Relaxed structures from a DFT study of SiF adsorbed on Mo(321)

They can include metastable forms and reference structures, such as a clean host or a free molecule. Learned potentials proposed many of the starting structures, and made any amorphous part.

A slab (FMo66Si), relaxed in rev-vdW-DF2 with the first 30 atoms held:
68
Lattice="9.9571 0 0 -1.9914 11.1768 0 0 0 25" pbc="T T F"
Mo 0 0 6
Mo 7.966 1.863 6
Mo 5.974 3.726 6
Mo 3.983 5.588 6
Mo 1.991 7.451 6
Mo 0 9.314 6
Mo 2.987 0.532 6.841
Mo 0.996 2.395 6.841
Mo 8.961 4.258 6.841
Mo 6.97 6.121 6.841
Mo 4.978 7.983 6.841
Mo 2.987 9.846 6.841
Mo 5.974 1.065 7.683
Mo 3.983 2.927 7.683
Mo 1.991 4.79 7.683
Mo 0 6.653 7.683
Mo 7.966 8.516 7.683
Mo 5.974 10.379 7.683
Mo 8.961 1.597 8.525
Mo 6.97 3.46 8.525
Mo 4.978 5.322 8.525
Mo 2.987 7.185 8.525
Mo 0.996 9.048 8.525
Mo -0.996 10.911 8.525
Mo 3.983 0.266 9.366
Mo 1.991 2.129 9.366
Mo 0 3.992 9.366
Mo 7.966 5.854 9.366
Mo 5.974 7.717 9.366
Mo 3.983 9.58 9.366
Mo 6.986 0.794 10.234
Mo 5.003 2.647 10.217
Mo 2.999 4.516 10.192
Mo 1.015 6.375 10.218
Mo -0.979 8.248 10.212
Mo 6.988 10.106 10.22
Mo 0.042 1.304 11.072
Mo 8.004 3.167 11.077
Mo 6.018 5.025 11.058
Mo 4.024 6.903 11.067
Mo 2.033 8.762 11.063
Mo 0.036 10.621 11.072
Mo 3.028 1.835 11.903
Mo 1.019 3.706 11.903
Mo -0.942 5.581 11.884
Mo 7.009 7.421 11.919
Mo 5.012 9.281 11.918
Mo 3.027 11.149 11.916
Mo 3.961 4.266 12.68
Mo 8 0.512 12.791
Mo 1.995 6.132 12.754
Mo 0.014 7.989 12.774
Mo 7.976 9.84 12.772
Mo 6.027 2.373 12.861
Mo 0.989 1.096 13.497
Mo 8.974 2.942 13.49
Mo 6.968 4.798 13.508
Mo 4.946 6.641 13.531
Mo 2.96 8.52 13.485
Mo 0.942 10.363 13.481
Mo 3.974 1.569 14.243
Mo 2.038 3.474 14.24
Mo -0.006 5.307 14.204
Mo 7.938 7.164 14.23
Mo 5.953 9.014 14.226
Mo 3.939 10.872 14.239
Si 5.036 3.889 14.927
F 5.038 4.162 16.535

A slab (FMo66Si), relaxed in rev-vdW-DF2 with the first 30 atoms held:
68
Lattice="9.9571 0 0 -1.9914 11.1768 0 0 0 25" pbc="T T F"
Mo 0 0 6
Mo 7.966 1.863 6
Mo 5.974 3.726 6
Mo 3.983 5.588 6
Mo 1.991 7.451 6
Mo 0 9.314 6
Mo 2.987 0.532 6.841
Mo 0.996 2.395 6.841
Mo 8.961 4.258 6.841
Mo 6.97 6.121 6.841
Mo 4.978 7.983 6.841
Mo 2.987 9.846 6.841
Mo 5.974 1.065 7.683
Mo 3.983 2.927 7.683
Mo 1.991 4.79 7.683
Mo 0 6.653 7.683
Mo 7.966 8.516 7.683
Mo 5.974 10.379 7.683
Mo 8.961 1.597 8.525
Mo 6.97 3.46 8.525
Mo 4.978 5.322 8.525
Mo 2.987 7.185 8.525
Mo 0.996 9.048 8.525
Mo -0.996 10.911 8.525
Mo 3.983 0.266 9.366
Mo 1.991 2.129 9.366
Mo 0 3.992 9.366
Mo 7.966 5.854 9.366
Mo 5.974 7.717 9.366
Mo 3.983 9.58 9.366
Mo 6.985 0.787 10.211
Mo 4.999 2.656 10.212
Mo 3.008 4.514 10.22
Mo 1.017 6.383 10.22
Mo -0.972 8.24 10.217
Mo 6.989 10.106 10.215
Mo 0.024 1.312 11.028
Mo 8.006 3.168 11.066
Mo 6.011 5.037 11.07
Mo 4.019 6.895 11.071
Mo 2.019 8.767 11.086
Mo 0.037 10.615 11.073
Mo 3.024 1.841 11.896
Mo 1.027 3.709 11.901
Mo -0.949 5.569 11.907
Mo 7.012 7.429 11.905
Mo 5.012 9.287 11.905
Mo 3.026 11.154 11.9
Mo 6.042 2.399 12.746
Mo 7.989 0.513 12.754
Mo 4.003 4.243 12.779
Mo 2.021 6.085 12.784
Mo 0.023 7.974 12.79
Mo 7.983 9.824 12.751
Mo 0.938 1.083 13.471
Mo 8.954 2.958 13.481
Mo 6.946 4.824 13.487
Mo 4.944 6.669 13.488
Mo 2.953 8.543 13.486
Mo 0.956 10.405 13.587
Mo 4.037 1.595 14.221
Mo -0.003 5.282 14.235
Mo 7.944 7.15 14.226
Mo 5.952 9.009 14.208
Mo 3.958 10.908 14.226
Mo 1.964 3.394 14.29
Si 2.152 0.887 15.621
F 1.721 0.531 17.141
